Relaxed structures from a DFT study of these cases:
- atomic H on the Si-terminated NiSi2(111) surface; 2.0 H atoms/nm²
- subsurface interstitial H under the Si-terminated NiSi2(111) surface; 2.0 H atoms/nm²
- inward diffusion of H at the Si-terminated NiSi2(111) surface; 2.0 H atoms/nm²
- outward diffusion of H at the Si-terminated NiSi2(111) surface; 2.0 H atoms/nm²
- the transition state for diffusion of H into the Si-terminated NiSi2(111) surface; 2.0 H atoms/nm²

They can include metastable forms, forms that only their symmetry keeps from distorting, and reference structures, such as a clean host or a free molecule. Many lattices were held, and may come from another functional. Learned potentials proposed many of the starting structures, and made any amorphous part.

A slab (1 H, 16 Ni and 32 Si atoms), relaxed in rev-vdW-DF2 with the first 16 atoms held:
49
Lattice="7.6835 0 0 -3.8417 6.6541 0 0 0 24.5" pbc="T T F"
Si 0 2.218 5.5
Si 3.842 2.218 5.5
Si -1.921 5.545 5.5
Si 1.921 5.545 5.5
Ni 1.921 1.109 6.284
Ni 5.763 1.109 6.284
Ni 0 4.436 6.284
Ni 3.842 4.436 6.284
Si 0 0 7.068
Si 3.842 0 7.068
Si -1.921 3.327 7.068
Si 1.921 3.327 7.068
Si 1.921 1.109 8.637
Si 5.763 1.109 8.637
Si 0 4.436 8.637
Si 3.842 4.436 8.637
Ni 0.004 0.002 9.421
Ni 3.837 0.002 9.421
Ni -1.921 3.327 9.418
Ni 1.921 3.322 9.421
Si -0.002 2.219 10.223
Si 3.844 2.219 10.223
Si -1.921 5.543 10.223
Si 1.921 5.545 10.21
Si 0.006 0.004 11.781
Si 3.836 0.004 11.781
Si -1.921 3.327 11.78
Si 1.921 3.32 11.781
Ni 1.921 5.545 12.541
Ni -0.009 2.223 12.582
Ni 3.85 2.223 12.582
Ni -1.921 5.535 12.582
Si 5.762 1.1 13.34
Si 0.007 4.441 13.341
Si 3.834 4.441 13.341
Si 1.921 1.109 13.352
Si 1.921 5.545 14.915
Si 0.003 2.216 14.983
Si 3.838 2.216 14.983
Si -1.921 5.55 14.982
Ni 5.762 1.093 15.634
Ni 0.014 4.444 15.634
Ni 3.828 4.444 15.634
Ni 1.921 1.109 15.67
Si -1.921 3.327 16.408
Si 1.921 3.337 16.41
Si 0.008 6.65 16.41
Si 3.833 6.649 16.41
H -1.924 3.332 17.914

A slab (1 H, 16 Ni and 32 Si atoms), relaxed in rev-vdW-DF2 with the first 16 atoms held:
49
Lattice="7.6835 0 0 -3.8417 6.6541 0 0 0 24.5" pbc="T T F"
Si 0 2.218 5.5
Si 3.842 2.218 5.5
Si -1.921 5.545 5.5
Si 1.921 5.545 5.5
Ni 1.921 1.109 6.284
Ni 5.763 1.109 6.284
Ni 0 4.436 6.284
Ni 3.842 4.436 6.284
Si 0 0 7.068
Si 3.842 0 7.068
Si -1.921 3.327 7.068
Si 1.921 3.327 7.068
Si 1.921 1.109 8.637
Si 5.763 1.109 8.637
Si 0 4.436 8.637
Si 3.842 4.436 8.637
Ni -1.92 3.327 9.411
Ni 1.919 3.327 9.428
Ni -0.001 6.652 9.428
Ni 3.841 6.653 9.425
Si -0.006 2.217 10.225
Si 3.846 2.22 10.22
Si -1.925 5.54 10.226
Si 1.921 5.545 10.235
Si -1.917 3.329 11.768
Si 1.92 3.33 11.782
Si 3.831 6.648 11.786
Si 0.002 6.651 11.782
Ni -0.007 2.214 12.577
Ni 3.866 2.231 12.569
Ni -1.93 5.542 12.578
Ni 1.921 5.545 12.604
Si 1.942 1.122 13.265
Si 5.752 1.107 13.38
Si -0.004 4.435 13.357
Si 3.835 4.427 13.381
Si -0.132 2.268 14.946
Si -1.94 5.401 14.946
H 0.497 0.274 15.005
Si 3.727 2.149 14.951
Si 1.899 5.53 14.987
Ni 1.752 1.01 15.582
Ni 5.645 1.115 15.707
Ni 3.791 4.327 15.709
Ni -0.006 4.429 15.702
Si 1.853 3.238 16.414
Si -0.11 6.636 16.412
Si 5.734 3.307 16.468
Si 3.647 6.54 16.573

A slab (1 H, 16 Ni and 32 Si atoms), relaxed in rev-vdW-DF2 with the first 16 atoms held:
49
Lattice="7.6835 0 0 -3.8417 6.6541 0 0 0 24.5" pbc="T T F"
Si 0 2.218 5.5
Si 3.842 2.218 5.5
Si -1.921 5.545 5.5
Si 1.921 5.545 5.5
Ni 1.921 1.109 6.284
Ni 5.763 1.109 6.284
Ni 0 4.436 6.284
Ni 3.842 4.436 6.284
Si 0 0 7.068
Si 3.842 0 7.068
Si -1.921 3.327 7.068
Si 1.921 3.327 7.068
Si 1.921 1.109 8.637
Si 5.763 1.109 8.637
Si 0 4.436 8.637
Si 3.842 4.436 8.637
Ni 3.839 0.002 9.425
Ni 7.68 0.002 9.421
Ni 1.925 3.325 9.423
Ni 5.759 3.328 9.425
Si -0.001 2.224 10.225
Si 3.843 2.218 10.237
Si -1.921 5.545 10.234
Si 1.915 5.543 10.225
Si -1.924 3.342 11.783
Si 1.926 3.324 11.782
Si -3.814 6.638 11.757
Si -0.015 6.649 11.783
Ni 0.016 2.238 12.581
Ni 3.838 2.22 12.593
Ni 1.912 5.521 12.581
Ni -1.934 5.552 12.602
Si 5.919 1.019 13.293
Si 1.897 1.124 13.393
Si 3.817 4.449 13.393
Si -0.029 4.453 13.374
H 4.581 1.79 13.951
Si -0.135 2.296 14.977
Si -2.048 5.618 14.98
Si 1.786 5.622 14.977
Si 3.61 2.351 15.255
Ni 1.752 1.174 15.717
Ni 5.621 1.19 15.705
Ni -0.136 4.514 15.689
Ni 3.701 4.549 15.717
Si 7.531 0.088 16.438
Si 5.647 3.419 16.45
Si 3.704 0.054 16.45
Si 1.731 3.437 16.508

A slab (1 H, 16 Ni and 32 Si atoms), relaxed in rev-vdW-DF2 with the first 16 atoms held:
49
Lattice="7.6835 0 0 -3.8417 6.6541 0 0 0 24.5" pbc="T T F"
Si 0 2.218 5.5
Si 3.842 2.218 5.5
Si -1.921 5.545 5.5
Si 1.921 5.545 5.5
Ni 1.921 1.109 6.284
Ni 5.763 1.109 6.284
Ni 0 4.436 6.284
Ni 3.842 4.436 6.284
Si 0 0 7.068
Si 3.842 0 7.068
Si -1.921 3.327 7.068
Si 1.921 3.327 7.068
Si 1.921 1.109 8.637
Si 5.763 1.109 8.637
Si 0 4.436 8.637
Si 3.842 4.436 8.637
Ni -0.003 0.004 9.426
Ni 3.838 0.002 9.42
Ni -1.917 3.325 9.421
Ni 1.916 3.328 9.426
Si 0 2.218 10.24
Si 3.841 2.226 10.222
Si -1.928 5.541 10.221
Si 1.92 5.546 10.231
Si -1.909 3.32 11.781
Si 1.922 3.341 11.783
Si 0.029 6.637 11.754
Si 3.83 6.646 11.783
Ni 0.005 2.215 12.603
Ni 3.864 2.238 12.576
Ni -1.927 5.516 12.576
Ni 1.908 5.553 12.598
Si 2.078 1.018 13.277
Si 5.741 1.123 13.394
Si -0.023 4.448 13.393
Si 3.813 4.453 13.37
H 0.753 1.784 13.97
Si 3.699 2.303 14.971
Si -2.066 5.627 14.971
Si 1.784 5.624 14.978
Si -0.254 2.365 15.238
Ni 1.764 1.199 15.686
Ni 5.581 1.18 15.716
Ni 3.696 4.52 15.686
Ni -0.153 4.557 15.716
Si 3.672 0.098 16.432
Si 7.537 0.063 16.443
Si 1.793 3.422 16.443
Si 5.561 3.443 16.514

A slab (1 H, 16 Ni and 32 Si atoms), relaxed in rev-vdW-DF2 with the first 16 atoms held:
49
Lattice="7.6835 0 0 -3.8417 6.6541 0 0 0 24.5" pbc="T T F"
Si 0 2.218 5.5
Si 3.842 2.218 5.5
Si -1.921 5.545 5.5
Si 1.921 5.545 5.5
Ni 1.921 1.109 6.284
Ni 5.763 1.109 6.284
Ni 0 4.436 6.284
Ni 3.842 4.436 6.284
Si 0 0 7.068
Si 3.842 0 7.068
Si -1.921 3.327 7.068
Si 1.921 3.327 7.068
Si 1.921 1.109 8.637
Si 5.763 1.109 8.637
Si 0 4.436 8.637
Si 3.842 4.436 8.637
Ni 0.002 0.01 9.435
Ni 1.92 3.336 9.429
Ni 5.754 3.326 9.41
Ni 0.008 6.643 9.425
Si 3.796 2.188 10.215
Si -1.917 5.547 10.236
Si 0.015 2.225 10.251
Si 1.936 5.554 10.256
Si 5.67 3.143 11.675
Si 0.068 0 11.803
Si 3.879 0.009 11.803
Si 1.934 3.36 11.797
Ni 0.063 2.194 12.628
Ni 3.812 2.223 12.619
H -1.065 4.161 12.587
Ni -1.869 5.533 12.626
Ni 1.995 5.607 12.629
Si 1.953 1.083 13.41
Si 5.792 1.154 13.409
Si 3.879 4.445 13.411
Si 0.27 4.459 13.567
Si 3.896 2.248 14.999
Si 0.056 2.256 15.014
Si -1.851 5.575 15.024
Si 2.032 5.601 15.056
Ni 1.974 1.145 15.724
Ni 5.821 1.157 15.729
Ni 3.92 4.458 15.746
Ni 0.084 4.486 15.802
Si 0.069 0.035 16.475
Si 3.9 0.058 16.467
Si 2.001 3.349 16.476
Si -1.848 3.362 16.471

A slab (1 H, 16 Ni and 32 Si atoms), relaxed in rev-vdW-DF2 with the first 16 atoms held:
49
Lattice="7.6835 0 0 -3.8417 6.6541 0 0 0 24.5" pbc="T T F"
Si 0 2.218 5.5
Si 3.842 2.218 5.5
Si -1.921 5.545 5.5
Si 1.921 5.545 5.5
Ni 1.921 1.109 6.284
Ni 5.763 1.109 6.284
Ni 0 4.436 6.284
Ni 3.842 4.436 6.284
Si 0 0 7.068
Si 3.842 0 7.068
Si -1.921 3.327 7.068
Si 1.921 3.327 7.068
Si 1.921 1.109 8.637
Si 5.763 1.109 8.637
Si 0 4.436 8.637
Si 3.842 4.436 8.637
Ni 3.854 0.007 9.438
Ni 1.927 3.331 9.41
Ni 5.741 3.348 9.434
Ni 3.849 6.626 9.434
Si -0.092 2.166 10.079
Si 3.853 2.223 10.255
Si -1.896 5.56 10.258
Si 1.93 5.551 10.254
H 0.906 2.702 11.364
Si 0.085 0.044 11.814
Si 3.928 0.05 11.813
Si -1.834 3.377 11.814
Si 2.241 3.512 11.862
Ni -1.819 5.603 12.631
Ni 0.089 2.265 12.653
Ni 3.964 2.26 12.652
Ni 2.016 5.628 12.651
Si 2.033 1.154 13.431
Si 5.868 1.169 13.424
Si 0.096 4.506 13.427
Si 3.984 4.518 13.452
Si 0.128 2.29 15.015
Si 3.966 2.285 15.027
Si -1.79 5.62 15.019
Si 2.042 5.617 15.026
Ni 2.046 1.179 15.748
Ni 5.893 1.183 15.738
Ni 0.125 4.507 15.744
Ni 3.969 4.509 15.744
Si 0.126 0.073 16.463
Si 3.971 0.073 16.47
Si -1.794 3.398 16.462
Si 2.044 3.397 16.466

A slab (1 H, 16 Ni and 32 Si atoms), relaxed in rev-vdW-DF2 with the first 16 atoms held:
49
Lattice="7.6835 0 0 -3.8417 6.6541 0 0 0 24.5" pbc="T T F"
Si 0 2.218 5.5
Si 3.842 2.218 5.5
Si -1.921 5.545 5.5
Si 1.921 5.545 5.5
Ni 1.921 1.109 6.284
Ni 5.763 1.109 6.284
Ni 0 4.436 6.284
Ni 3.842 4.436 6.284
Si 0 0 7.068
Si 3.842 0 7.068
Si -1.921 3.327 7.068
Si 1.921 3.327 7.068
Si 1.921 1.109 8.637
Si 5.763 1.109 8.637
Si 0 4.436 8.637
Si 3.842 4.436 8.637
Ni 1.921 3.334 9.429
Ni 5.763 3.297 9.426
Ni -0.001 6.653 9.422
Ni 3.841 6.652 9.422
Si 0.009 2.231 10.249
Si 3.833 2.232 10.249
Si -1.921 5.52 10.16
Si 1.92 5.552 10.227
Si 3.95 0.106 11.773
Si 7.572 0.108 11.773
H 1.915 0.427 11.765
Si 1.919 3.38 11.797
Si -1.923 3.467 11.795
Ni -0.045 2.334 12.63
Ni 3.882 2.332 12.63
Ni 1.922 5.581 12.61
Ni -1.921 5.778 12.558
Si 5.761 1.183 13.414
Si -0.033 4.564 13.369
Si 3.874 4.563 13.37
Si 1.919 1.346 13.496
Si -0.011 2.377 15.017
Si 3.851 2.377 15.018
Si -1.923 5.733 14.971
Si 1.919 5.692 14.977
Ni 5.761 1.253 15.723
Ni -0.014 4.607 15.681
Ni 3.852 4.607 15.682
Ni 1.92 1.283 15.78
Si -0.003 0.151 16.448
Si 3.843 0.151 16.446
Si -1.922 3.483 16.434
Si 1.919 3.511 16.443

A slab (1 H, 16 Ni and 32 Si atoms), relaxed in rev-vdW-DF2 with the first 16 atoms held:
49
Lattice="7.6835 0 0 -3.8417 6.6541 0 0 0 24.5" pbc="T T F"
Si 0 2.218 5.5
Si 3.842 2.218 5.5
Si -1.921 5.545 5.5
Si 1.921 5.545 5.5
Ni 1.921 1.109 6.284
Ni 5.763 1.109 6.284
Ni 0 4.436 6.284
Ni 3.842 4.436 6.284
Si 0 0 7.068
Si 3.842 0 7.068
Si -1.921 3.327 7.068
Si 1.921 3.327 7.068
Si 1.921 1.109 8.637
Si 5.763 1.109 8.637
Si 0 4.436 8.637
Si 3.842 4.436 8.637
Ni -0.003 0.01 9.436
Ni -1.912 3.32 9.436
Ni 1.925 3.33 9.406
Ni -0.007 6.65 9.417
Si 0.011 2.224 10.248
Si 3.844 2.21 10.224
Si -1.934 5.538 10.23
Si 1.915 5.551 10.226
Si 1.968 3.356 11.733
Si 7.657 0.019 11.8
Si 5.76 3.303 11.797
Si -0.026 6.631 11.763
Ni 3.849 2.184 12.59
Ni 0.055 2.263 12.634
Ni -1.99 5.511 12.578
Ni 1.897 5.558 12.594
Si 1.979 1.006 13.377
Si 5.77 1.109 13.393
Si 3.786 4.401 13.367
Si -0.068 4.516 13.377
H 1.008 2.646 13.745
Si 3.708 2.145 14.981
Si -2.06 5.472 14.978
Si 1.784 5.474 14.979
Si -0.172 2.138 15.143
Ni 1.782 1.017 15.719
Ni 5.602 1.024 15.719
Ni -0.153 4.373 15.711
Ni 3.699 4.361 15.68
Si 1.793 3.261 16.44
Si -0.137 6.581 16.436
Si 3.708 6.561 16.445
Si 5.605 3.272 16.45

A slab (1 H, 16 Ni and 32 Si atoms), relaxed in rev-vdW-DF2 with the first 16 atoms held:
49
Lattice="7.6835 0 0 -3.8417 6.6541 0 0 0 24.5" pbc="T T F"
Si 0 2.218 5.5
Si 3.842 2.218 5.5
Si -1.921 5.545 5.5
Si 1.921 5.545 5.5
Ni 1.921 1.109 6.284
Ni 5.763 1.109 6.284
Ni 0 4.436 6.284
Ni 3.842 4.436 6.284
Si 0 0 7.068
Si 3.842 0 7.068
Si -1.921 3.327 7.068
Si 1.921 3.327 7.068
Si 1.921 1.109 8.637
Si 5.763 1.109 8.637
Si 0 4.436 8.637
Si 3.842 4.436 8.637
Ni 3.842 0 9.436
Ni 1.925 3.329 9.413
Ni 5.758 3.329 9.413
Ni 3.842 6.649 9.414
Si 0 2.218 10.206
Si 3.842 2.219 10.228
Si -1.922 5.545 10.227
Si 1.922 5.545 10.228
Si 3.842 0 11.826
Si -1.922 3.328 11.77
Si 1.924 3.329 11.77
Si 3.842 6.653 11.77
Ni 0.002 2.219 12.541
Ni 3.843 2.229 12.576
Ni -1.931 5.539 12.576
Ni 1.93 5.541 12.576
Si 1.915 1.113 13.357
Si 5.771 1.114 13.358
Si 0 4.429 13.357
Si 3.841 4.436 13.358
H 3.84 0 14.379
Si 0.001 2.219 14.911
Si 3.843 2.275 14.948
Si -1.969 5.518 14.948
Si 1.97 5.518 14.948
Ni 1.861 1.146 15.679
Ni 5.825 1.146 15.679
Ni 0.001 4.366 15.679
Ni 3.843 4.438 15.717
Si 3.843 0.001 15.978
Si 0.001 0.008 16.429
Si -1.914 3.325 16.429
Si 1.917 3.325 16.429

A slab (1 H, 16 Ni and 32 Si atoms), relaxed in rev-vdW-DF2 with the first 16 atoms held:
49
Lattice="7.6835 0 0 -3.8417 6.6541 0 0 0 24.5" pbc="T T F"
Si 0 2.218 5.5
Si 3.842 2.218 5.5
Si -1.921 5.545 5.5
Si 1.921 5.545 5.5
Ni 1.921 1.109 6.284
Ni 5.763 1.109 6.284
Ni 0 4.436 6.284
Ni 3.842 4.436 6.284
Si 0 0 7.068
Si 3.842 0 7.068
Si -1.921 3.327 7.068
Si 1.921 3.327 7.068
Si 1.921 1.109 8.637
Si 5.763 1.109 8.637
Si 0 4.436 8.637
Si 3.842 4.436 8.637
Ni 0.001 0.009 9.418
Ni 3.843 0.001 9.388
Ni -1.913 3.323 9.417
Ni 1.913 3.323 9.417
Si -0.001 2.218 10.231
Si 3.841 2.221 10.224
Si -1.922 5.544 10.225
Si 1.924 5.543 10.225
H 3.835 4.435 11.26
Si 3.842 0 11.729
Si 0 0.004 11.774
Si -1.916 3.325 11.774
Si 1.911 3.321 11.774
Ni 3.842 2.147 12.579
Ni -0.001 2.217 12.598
Ni -1.858 5.581 12.581
Ni 1.858 5.581 12.58
Si 3.842 4.437 13.013
Si 1.923 1.108 13.378
Si 5.762 1.109 13.378
Si 0 4.439 13.378
Si 3.842 2.198 14.928
Si -1.902 5.555 14.928
Si 1.904 5.555 14.928
Si 0 2.218 14.972
Ni 3.843 4.437 15.526
Ni 1.924 1.109 15.692
Ni 5.761 1.108 15.693
Ni 0.001 4.438 15.693
Si 3.842 0 16.417
Si 1.952 3.345 16.356
Si 5.733 3.345 16.356
Si 3.842 6.62 16.356
